Relaxed surfaces of Cs2BeGeTe4 (Cc)

Miller indices refer to the conventional cell with roughly a = 11.6 Å, b = 11.7 Å, c = 17.8 Å, beta = 99.5°. A slab's termination, or an adsorbate's site, needn't be the most stable one. Unless it was free, the lattice is the bulk crystal's, which may come from another functional.

A (001) slab (4 Be, 8 Cs, 4 Ge and 16 Te atoms), relaxed in r2SCAN+rVV10 with the first 12 atoms held:
32
Lattice="8.2052 0 0 -0.0633 8.205 0 0 0 31.0305" pbc="T T F"
Be 6.006 1.043 12.418
Ge 6.002 5.084 12.555
Cs 2.031 3.007 13.651
Cs 2.174 7.19 13.793
Te 6.209 7.251 13.993
Te 6.1 2.976 14.068
Te 2.04 5.022 16.963
Te 2.205 1.096 17.056
Cs 6.367 1.028 17.311
Cs 6.158 5.076 17.325
Ge 1.924 7.125 18.483
Be 1.938 3.1 18.625
Te 6.016 3.072 8.136
Te 2.077 3.22 8.249
Cs 1.97 7.412 8.604
Cs 6.014 7.194 8.704
Ge 8.106 2.99 9.665
Be 4.092 2.957 9.789
Te 4.019 0.978 11.126
Te 3.919 5.063 11.055
Te 0.008 5.176 11.14
Te 8.131 0.925 11.206
Te 4.062 2.982 19.831
Te 8.151 3.039 19.906
Te 4.134 7.225 19.901
Te 8.049 7.108 19.986
Be 0.018 5.008 21.255
Ge 4.035 5.042 21.377
Cs 2.002 1.046 22.331
Cs 6.164 1.263 22.425
Te 6.209 5.271 22.796
Te 1.945 5.122 22.905

A (010) slab (8 Be, 16 Cs, 8 Ge and 32 Te atoms), relaxed in r2SCAN+rVV10 with the first 32 atoms held:
64
Lattice="11.5591 0 0 -2.8268 17.5458 0 0 0 29.6305" pbc="T T F"
Cs -0.558 7.046 12.512
Be 7.924 14.444 12.519
Te 2.105 4.381 12.643
Te 8.054 4.388 12.645
Te 4.996 7.321 12.581
Ge -0.78 11.736 12.643
Te 5.002 1.443 12.726
Cs 10.995 1.791 12.786
Be 3.566 3.105 14.007
Te 0.918 10.309 14.022
Cs 6.527 10.578 14.019
Te 3.547 13.087 14.014
Ge 6.423 5.808 14.136
Te 9.316 13.232 14.125
Cs 0.738 15.678 14.139
Te 6.693 16.019 14.115
Te 10.729 4.459 15.505
Cs 2.152 6.905 15.492
Te 8.107 7.246 15.515
Ge 5.01 14.581 15.495
Te 2.331 1.536 15.608
Cs 7.94 1.805 15.611
Te 4.96 4.314 15.616
Be 2.152 11.878 15.624
Cs 9.581 10.564 16.844
Te 3.588 10.216 16.904
Ge 0.633 2.964 16.987
Te 0.692 13.154 16.987
Te 6.641 13.161 16.986
Te 3.582 16.094 17.049
Be 9.337 5.671 17.111
Cs -1.971 15.819 17.119
Te -2.071 13.044 8.164
Cs 6.956 15.852 8.345
Te 1.003 15.993 8.423
Te 5.112 4.463 9.66
Ge -0.704 14.648 9.659
Cs 2.558 1.692 9.769
Te 8.274 1.518 9.96
Be 8.384 12.152 10.074
Cs 3.587 10.577 10.959
Te 6.476 13.125 11.027
Ge 6.511 2.884 11.155
Te 9.341 10.194 11.171
Te 0.838 13.182 11.181
Cs 3.782 15.885 11.271
Te -2.201 16.086 11.283
Be 3.997 5.318 11.588
Be 2.584 14.091 18.042
Te -0.788 7.313 18.347
Te 2.251 4.409 18.449
Cs 5.195 7.112 18.36
Te 10.754 1.421 18.459
Ge 5.098 11.657 18.476
Te 7.889 4.352 18.604
Cs 5 1.804 18.672
Be 9.798 3.379 19.557
Te 6.86 10.291 19.67
Cs 1.145 10.465 19.862
Ge 0.709 5.875 19.972
Te 3.699 13.236 19.971
Te 2.417 7.22 21.208
Cs 8.37 7.079 21.285
Te -0.657 4.271 21.466

A (11-1) slab (8 Be, 16 Cs, 8 Ge and 32 Te atoms), relaxed in r2SCAN+rVV10 with the first 24 atoms held:
64
Lattice="8.2052 0 0 -2.0545 18.6085 0 0 0 31.0238" pbc="T T F"
Ge 5.007 6.836 12.621
Ge 0.929 13.105 12.57
Te 2.925 5.428 13.122
Te 7.214 5.532 13.195
Cs 0.937 17.531 13.267
Cs 5.118 17.723 13.385
Cs 1.179 8.704 14.194
Te 5.213 8.914 14.184
Cs 5.309 12.702 14.949
Te 1.146 12.484 15.097
Cs 5.028 3.766 15.949
Te 3.003 15.723 15.926
Te -1.118 15.809 15.968
Cs 0.979 3.812 16.122
Be 0.879 14.631 16.465
Be 4.947 8.093 16.593
Te 7.067 6.903 16.861
Te 2.928 0.671 16.965
Te 2.961 6.852 16.951
Te 7.202 0.647 17.123
Be -1.058 17.687 17.411
Ge 2.983 17.825 17.391
Te 5.041 10.293 17.865
Cs 0.972 9.911 18.033
Te 3.031 13.112 8.075
Te -1.026 13.153 8.072
Cs 1.018 1.027 8.596
Cs 5.111 0.952 8.555
Be 0.93 12.437 9.04
Te 3.029 4.093 9.113
Te 7.144 4.149 9.096
Be 5.024 5.217 9.413
Te 0.92 16.613 9.356
Te 5.218 16.541 9.475
Be -0.988 14.948 9.632
Ge 3.035 15.119 9.626
Cs 1.071 7.183 10.083
Te 5.125 7.518 10.129
Cs 5.19 11.318 10.718
Te 1.052 11.005 11.057
Be 3.081 3.594 11.503
Ge 7.123 3.444 11.614
Te -1.169 14.477 12.044
Te 4.978 2.069 12.206
Te 3.144 14.459 12.176
Te 1.123 2.171 12.252
Te 0.981 13.691 18.794
Cs 5.099 13.98 18.765
Ge 7.052 6.195 19.347
Be 3.001 6.355 19.289
Te 4.927 4.759 19.838
Te 1.025 4.853 19.91
Te -1.211 17.209 19.867
Te 3.07 17.187 19.961
Ge 0.878 15.756 20.349
Ge 4.959 9.544 20.357
Cs 2.965 1.66 20.606
Cs 7.1 1.928 20.726
Te 2.883 8.16 20.929
Te 7.139 8.227 20.974
Te 5.203 11.585 21.866
Cs 1.135 11.441 22.056
Cs 5.242 15.151 22.743
Te 1.093 15.266 22.821

A (11-2) slab (8 Be, 16 Cs, 8 Ge and 32 Te atoms), relaxed in r2SCAN+rVV10 with the first 16 atoms held:
64
Lattice="8.2052 0 0 -2.1178 22.7005 0 0 0 29.9156" pbc="T T F"
Te 1.016 7.798 12.493
Te 0.837 1.826 14.439
Cs 2.928 5.066 14.53
Be 4.884 14.821 14.532
Cs 5.036 21.172 14.535
Te 5.128 1.845 14.574
Cs 7.109 5.286 14.576
Te 0.918 20.858 14.723
Te 4.978 17.322 14.978
Te -1.201 13.793 15.19
Te 2.898 13.776 15.292
Cs 0.909 17.02 15.267
Ge 2.92 0.667 15.384
Cs 4.965 10.533 15.402
Cs 0.916 10.635 15.548
Te 2.865 7.969 17.411
Te 5.056 12.159 8.672
Te 2.981 8.522 8.844
Te 7.062 8.591 8.836
Be 4.947 9.753 8.772
Cs 1.01 11.708 8.751
Cs 5.066 5.366 9.408
Cs 0.959 5.474 9.464
Te -0.972 22.003 11.13
Te 7.213 2.838 11.243
Te 2.945 2.9 11.164
Cs 5.373 18.651 11.214
Te 2.84 21.78 11.175
Be 3.007 8.857 11.265
Ge 4.928 12.347 11.257
Ge 7.054 8.803 11.43
Te 1.183 18.515 11.7
Ge 5.04 1.536 11.946
Be 1.024 1.504 12.019
Te 5.15 14.799 12.006
Te 2.825 11.144 12.114
Cs 1.152 14.763 12.075
Te -1.047 11.296 12.194
Be 0.802 20.794 12.287
Te 4.934 7.694 12.452
Te 7.129 7.982 17.458
Ge 4.901 17.499 17.562
Te 5.001 4.31 17.676
Te 0.847 4.404 17.726
Be 2.937 14.1 17.673
Cs 7.315 1.026 17.809
Ge -1.216 13.986 17.776
Te 3.128 0.994 17.971
Te 5.122 19.934 18.269
Be 0.921 6.69 18.411
Ge 4.982 6.779 18.377
Be 2.873 3.437 18.505
Cs 1.064 19.84 18.55
Te -1.138 16.448 18.623
Te 2.842 16.357 18.597
Te 4.868 12.784 18.705
Te 0.956 12.909 18.758
Cs 2.887 10.114 20.471
Cs 7.033 10.304 20.481
Te 0.788 7.013 20.867
Te 2.885 3.263 20.991
Cs 7.04 3.818 21.023
Te 5.023 7.021 20.979
Ge 2.832 5.718 21.912
